Relaxed structures: Pnma Ni2Si(001) on Pm-3m RuAl(111)

6 cells of Ni2Si(001) on 7 of RuAl(111), with [010] along [1-21]; the film is strained by +0.0% and −1.4% in the plane and +0.8% along its normal. The learned potential PET-MAD placed the film on the substrate, for up to three pairs of terminations. DFT then relaxed up to 6 Å on each side of the interface, with the rest of the substrate held and the rest of the film rigid, and the same atoms of each slab alone.

The interface (49 Al, 96 Ni, 49 Ru and 48 Si atoms), relaxed in r2SCAN+rVV10:
242
Lattice="0 7.2962 0 -14.7435 -3.6481 0 0 0 38.4" pbc="T T F"
Ru -10.532 -1.219 6.584
Ru -6.319 -1.219 6.584
Ru -12.638 2.429 6.584
Ru -8.425 2.429 6.584
Ru -4.213 2.429 6.584
Ru -0.001 2.429 6.584
Ru -2.107 6.077 6.584
Al -12.639 -2.434 7.279
Al -10.533 1.214 7.279
Al -6.32 1.214 7.279
Al -2.108 1.214 7.279
Al -8.427 4.862 7.279
Al -4.214 4.862 7.279
Al -0.002 4.862 7.279
Ru -12.639 -0.003 8.05
Ru -8.427 -0.003 8.05
Ru -4.215 -0.003 8.05
Ru -10.533 3.645 8.05
Ru -6.321 3.646 8.05
Ru -2.108 3.645 8.05
Ru -0.002 7.294 8.05
Al -10.531 -1.216 9.01
Al -6.319 -1.216 9.01
Al -12.637 2.432 9.01
Al -8.425 2.432 9.01
Al -4.212 2.432 9.01
Al 0 2.432 9.01
Al -2.106 6.08 9.01
Ru -12.636 -2.433 9.85
Ru -10.53 1.216 9.85
Ru -6.317 1.216 9.85
Ru -2.105 1.216 9.85
Ru -8.424 4.864 9.85
Ru -4.211 4.864 9.85
Ru 0.001 4.864 9.85
Al -12.637 0 10.669
Al -8.425 0 10.669
Al -4.212 0 10.669
Al 0 0 10.669
Al -10.531 3.648 10.669
Al -6.319 3.648 10.669
Al -2.106 3.648 10.669
Ru -10.531 -1.216 11.54
Ru -6.319 -1.216 11.54
Ru -12.637 2.432 11.54
Ru -8.425 2.432 11.54
Ru -4.212 2.432 11.54
Ru 0 2.432 11.54
Ru -2.106 6.08 11.54
Al -14.732 1.22 12.447
Al -10.543 1.225 12.441
Al -6.319 1.212 12.415
Al -2.092 1.215 12.438
Al -8.434 4.863 12.441
Al -4.203 4.859 12.375
Al -12.634 -2.426 12.455
Ru -8.442 0.009 13.238
Ru -4.201 -0.002 13.228
Ru -6.319 3.648 13.231
Ru -12.629 0.002 13.282
Ru -14.726 3.648 13.277
Ru -10.539 3.65 13.277
Ru -2.079 3.646 13.258
Al -6.332 -1.212 14.108
Al -8.431 2.442 14.144
Al -4.19 2.416 14.103
Al -14.722 -1.221 14.173
Al -10.528 -1.217 14.186
Al -12.637 2.436 14.188
Al -2.075 6.086 14.157
Ru -6.314 1.24 14.949
Ru -4.187 4.856 14.867
Ru -14.739 1.215 15.041
Ru -10.532 1.229 15.03
Ru -2.09 1.213 15.014
Ru -8.422 4.852 15.012
Ru -12.618 -2.438 15.057
Al -8.416 0.007 15.736
Al -12.616 -0.014 15.821
Al -4.194 0.006 15.75
Al -14.74 3.629 15.846
Al -2.091 3.635 15.813
Al -6.304 3.667 15.768
Al -10.525 3.652 15.857
Ru -6.295 -1.134 16.691
Ru -4.2 2.437 16.782
Ru -14.715 -1.277 16.914
Ru -8.42 2.435 16.862
Ru -2.162 6.07 16.915
Ru -10.386 -1.231 16.953
Ru -12.681 2.443 16.956
Al -4.284 4.9 17.175
Al -6.266 1.292 17.391
Al -12.498 -2.453 17.523
Al -10.55 1.178 17.47
Al -2.148 1.154 17.462
Al -8.134 4.799 17.496
Al -0.162 4.751 17.462
Ni -8.212 0.125 18.137
Ni -12.649 0.129 18.222
Ni -4.472 -0.002 18.289
Ni -0.051 0.147 18.421
Ni -10.273 3.833 18.44
Ni -5.148 3.897 18.989
Si -3.88 2.086 19.15
Si -8.96 2.031 19.237
Si -13.994 -1.398 19.252
Si -9.348 -1.357 19.29
Si -13.585 2.038 19.287
Si -3.468 5.624 19.32
Ni -6.679 -1.469 19.431
Ni -1.266 5.63 19.527
Ni -11.551 -1.577 19.632
Ni -11.386 2.002 19.617
Ni -1.489 2.021 19.573
Ni -6.729 2.072 19.608
Ni -8.395 4.012 20.238
Ni -3.221 0.295 20.433
Ni -13.127 3.95 20.384
Ni -3.051 3.803 20.473
Ni -13.06 0.241 20.611
Ni -8.186 0.257 20.57
Si -5.825 0.253 20.663
Si -0.929 0.226 20.781
Si -10.867 3.904 20.82
Si -0.856 3.861 20.829
Si -10.805 0.242 20.862
Si -6.229 3.953 20.899
Ni -4.732 2.165 21.387
Ni -4.683 5.652 21.356
Ni -14.465 2.083 21.519
Ni -9.601 2.108 21.495
Ni -14.487 -1.602 21.554
Ni -9.632 -1.566 21.564
Ni -2.214 5.745 22
Ni -12.053 -1.588 22.128
Ni -7.131 -1.538 22.053
Ni -2.219 2.041 22.062
Ni -12.041 2.097 22.107
Ni -7.144 2.081 22.106
Si -3.475 0.242 22.707
Si -13.3 3.894 22.722
Si -8.372 3.915 22.659
Si -3.452 3.901 22.716
Si -13.305 0.254 22.82
Si -8.394 0.264 22.792
Ni -0.828 0.245 23.105
Ni -10.654 0.261 23.14
Ni -5.722 0.255 23.053
Ni -10.627 3.901 23.121
Ni -5.729 3.916 23.117
Ni -0.861 3.907 23.118
Ni -4.072 2.072 23.938
Ni -4.067 5.728 23.938
Ni -13.905 -1.588 23.993
Ni -8.965 -1.588 23.981
Ni -13.907 2.094 23.989
Ni -8.976 2.105 23.978
Si -11.259 -1.566 24.339
Si -6.344 -1.566 24.339
Si -11.259 2.082 24.339
Si -6.344 2.082 24.339
Si -1.43 2.082 24.339
Si -1.43 5.73 24.339
Ni -12.488 0.253 25.002
Ni -7.574 0.253 25.002
Ni -2.659 0.253 25.002
Ni -12.488 3.901 25.002
Ni -7.574 3.901 25.002
Ni -2.659 3.901 25.002
Ni -10.033 0.256 25.599
Ni -5.119 0.256 25.599
Ni -0.204 0.256 25.599
Ni -10.033 3.904 25.599
Ni -5.119 3.904 25.599
Ni -0.204 3.904 25.599
Si -13.719 -1.565 26.263
Si -8.804 -1.565 26.263
Si -13.719 2.083 26.263
Si -8.804 2.083 26.263
Si -3.89 2.083 26.263
Si -3.89 5.732 26.263
Ni -11.433 -1.581 26.637
Ni -6.519 -1.581 26.637
Ni -11.433 2.068 26.637
Ni -6.519 2.068 26.637
Ni -1.604 2.068 26.637
Ni -1.604 5.716 26.637
Ni -13.072 0.253 27.484
Ni -8.157 0.253 27.484
Ni -3.243 0.253 27.484
Ni -13.072 3.901 27.484
Ni -8.157 3.901 27.484
Ni -3.243 3.901 27.484
Si -10.781 0.248 27.87
Si -5.867 0.248 27.87
Si -0.952 0.248 27.87
Si -10.781 3.896 27.87
Si -5.867 3.896 27.87
Si -0.952 3.896 27.87
Ni -14.462 -1.574 28.528
Ni -9.547 -1.574 28.528
Ni -14.462 2.075 28.528
Ni -9.547 2.075 28.528
Ni -4.633 2.075 28.528
Ni -4.633 5.723 28.528
Ni -11.996 -1.575 29.064
Ni -7.082 -1.575 29.064
Ni -11.996 2.073 29.064
Ni -7.082 2.073 29.064
Ni -2.167 2.073 29.064
Ni -2.167 5.721 29.064
Si -13.25 0.25 29.773
Si -8.336 0.25 29.773
Si -3.421 0.25 29.773
Si -13.25 3.898 29.773
Si -8.336 3.898 29.773
Si -3.421 3.898 29.773
Ni -10.577 0.25 30.183
Ni -5.662 0.25 30.183
Ni -0.747 0.25 30.183
Ni -10.577 3.898 30.183
Ni -5.662 3.898 30.183
Ni -0.747 3.898 30.183
Ni -13.909 -1.574 30.998
Ni -8.994 -1.574 30.998
Ni -13.909 2.074 30.998
Ni -8.994 2.074 30.998
Ni -4.079 2.074 30.998
Ni -4.079 5.722 30.998
Si -11.299 -1.573 31.372
Si -6.384 -1.573 31.372
Si -11.299 2.075 31.372
Si -6.384 2.075 31.372
Si -1.47 2.075 31.372
Si -1.47 5.723 31.372
Ni -12.477 0.251 31.873
Ni -7.563 0.251 31.873
Ni -2.648 0.251 31.873
Ni -12.477 3.899 31.873
Ni -7.563 3.899 31.873
Ni -2.648 3.899 31.873

The strained slab of Pnma Ni2Si(001) alone (96 Ni and 48 Si atoms), relaxed in r2SCAN+rVV10:
144
Lattice="0 7.2962 0 -14.7435 -3.6481 0 0 0 26.88" pbc="T T F"
Ni -10.09 0.257 6.866
Ni -5.176 0.257 6.866
Ni -0.261 0.258 6.866
Ni -10.09 3.906 6.866
Ni -5.176 3.905 6.866
Ni -0.261 3.906 6.866
Si -13.8 -1.567 7.316
Si -8.886 -1.567 7.316
Si -13.8 2.081 7.316
Si -8.886 2.081 7.316
Si -3.971 2.081 7.316
Si -3.971 5.729 7.316
Ni -11.525 -1.566 7.73
Ni -6.61 -1.566 7.73
Ni -11.525 2.082 7.73
Ni -6.61 2.082 7.73
Ni -1.696 2.082 7.73
Ni -1.696 5.73 7.73
Ni -13.104 0.258 8.553
Ni -8.19 0.258 8.553
Ni -3.275 0.258 8.553
Ni -13.104 3.906 8.553
Ni -8.19 3.906 8.553
Ni -3.275 3.906 8.553
Si -10.866 0.259 8.956
Si -5.952 0.259 8.956
Si -1.037 0.259 8.956
Si -10.866 3.907 8.956
Si -5.952 3.907 8.956
Si -1.037 3.907 8.956
Ni -14.514 -1.565 9.649
Ni -9.599 -1.565 9.649
Ni -14.514 2.083 9.649
Ni -9.6 2.083 9.649
Ni -4.685 2.083 9.649
Ni -4.685 5.731 9.649
Ni -12.067 -1.567 10.212
Ni -7.152 -1.567 10.212
Ni -12.067 2.081 10.212
Ni -7.152 2.081 10.212
Ni -2.238 2.081 10.212
Ni -2.238 5.729 10.212
Si -13.322 0.257 10.855
Si -8.407 0.257 10.855
Si -3.493 0.257 10.855
Si -13.322 3.905 10.855
Si -8.407 3.905 10.855
Si -3.493 3.905 10.855
Ni -10.676 0.259 11.245
Ni -5.762 0.259 11.245
Ni -0.847 0.259 11.245
Ni -10.676 3.907 11.245
Ni -5.762 3.907 11.245
Ni -0.847 3.907 11.245
Ni -13.92 -1.566 12.11
Ni -9.005 -1.566 12.11
Ni -13.92 2.082 12.11
Ni -9.005 2.082 12.11
Ni -4.091 2.082 12.11
Ni -4.091 5.73 12.11
Si -11.281 -1.565 12.475
Si -6.366 -1.565 12.475
Si -11.281 2.084 12.475
Si -6.366 2.084 12.475
Si -1.452 2.084 12.475
Si -1.452 5.732 12.475
Ni -12.51 0.255 13.138
Ni -7.596 0.255 13.138
Ni -2.681 0.255 13.138
Ni -12.51 3.903 13.138
Ni -7.596 3.903 13.138
Ni -2.681 3.903 13.138
Ni -10.055 0.257 13.735
Ni -5.14 0.257 13.735
Ni -0.226 0.257 13.735
Ni -10.055 3.905 13.735
Ni -5.14 3.905 13.735
Ni -0.226 3.905 13.735
Si -13.741 -1.563 14.399
Si -8.826 -1.563 14.399
Si -13.741 2.085 14.399
Si -8.826 2.085 14.399
Si -3.912 2.085 14.399
Si -3.912 5.733 14.399
Ni -11.455 -1.579 14.773
Ni -6.54 -1.579 14.773
Ni -11.455 2.069 14.773
Ni -6.54 2.069 14.773
Ni -1.626 2.069 14.773
Ni -1.626 5.717 14.773
Ni -13.093 0.255 15.62
Ni -8.179 0.255 15.62
Ni -3.264 0.255 15.62
Ni -13.093 3.903 15.62
Ni -8.179 3.903 15.62
Ni -3.264 3.903 15.62
Si -10.803 0.25 16.006
Si -5.888 0.25 16.006
Si -0.974 0.25 16.006
Si -10.803 3.898 16.006
Si -5.888 3.898 16.006
Si -0.974 3.898 16.006
Ni -14.484 -1.572 16.664
Ni -9.569 -1.572 16.664
Ni -14.484 2.076 16.664
Ni -9.569 2.076 16.664
Ni -4.655 2.076 16.664
Ni -4.655 5.724 16.664
Ni -12.018 -1.573 17.2
Ni -7.103 -1.573 17.2
Ni -12.018 2.075 17.2
Ni -7.103 2.075 17.2
Ni -2.189 2.075 17.2
Ni -2.189 5.723 17.2
Si -13.272 0.252 17.909
Si -8.357 0.252 17.909
Si -3.443 0.252 17.909
Si -13.272 3.9 17.909
Si -8.357 3.9 17.909
Si -3.443 3.9 17.909
Ni -10.598 0.252 18.319
Ni -5.684 0.252 18.319
Ni -0.769 0.252 18.319
Ni -10.598 3.9 18.319
Ni -5.684 3.9 18.319
Ni -0.769 3.9 18.319
Ni -13.93 -1.572 19.134
Ni -9.016 -1.572 19.134
Ni -13.93 2.076 19.134
Ni -9.016 2.076 19.134
Ni -4.101 2.076 19.134
Ni -4.101 5.724 19.134
Si -11.32 -1.571 19.508
Si -6.406 -1.571 19.508
Si -11.32 2.077 19.508
Si -6.406 2.077 19.508
Si -1.491 2.077 19.508
Si -1.491 5.725 19.508
Ni -12.499 0.253 20.009
Ni -7.584 0.253 20.009
Ni -2.67 0.253 20.009
Ni -12.499 3.901 20.009
Ni -7.584 3.901 20.009
Ni -2.67 3.901 20.009
